Relaxed point defects in Li2Nd2Si3 (Cmcm)

Each is one defect in a periodic cell, named by the atoms that it adds and removes. Nearby atoms may have rearranged, and its site needn't be the most stable one. Unless it was free, the lattice is the bulk crystal's, which may come from another functional.

One interstitial H atom (HLi8Nd8Si12), relaxed in r2SCAN with the lattice free:
29
Lattice="0.0039 0.0344 -13.679 -4.4139 0.0507 -20.5172 -11.0358 9.3811 -41.0576" pbc="T T T"
Nd -13.245 8.466 -63.309
Li -11.03 5.908 -57.748
Nd -13.249 8.479 -56.458
Li -11.023 5.907 -55.141
Si -11.04 8.354 -54.237
Si -11.046 8.348 -51.854
Li -11.035 5.888 -50.907
Li -11.056 5.873 -48.29
Si -11.039 8.332 -47.401
Nd -8.83 6.492 -46.207
Si -11.04 8.33 -45.015
Si -8.829 5.317 -42.746
Nd -8.832 6.482 -39.428
Si -6.626 4.182 -39.333
H -8.936 6.304 -36.997
Nd -6.603 3.005 -35.917
Si -8.832 5.238 -35.807
Si -6.628 4.169 -32.503
Si -4.412 1.149 -30.274
Nd -6.651 2.972 -29.074
Si -4.418 1.136 -27.897
Li -4.425 3.494 -26.861
Li -4.418 3.609 -24.334
Si -4.425 1.135 -23.437
Si -4.421 1.121 -21.05
Li -4.419 3.565 -20.116
Nd -2.217 1.022 -18.821
Li -4.423 3.547 -17.529
Nd -2.208 1.007 -11.98
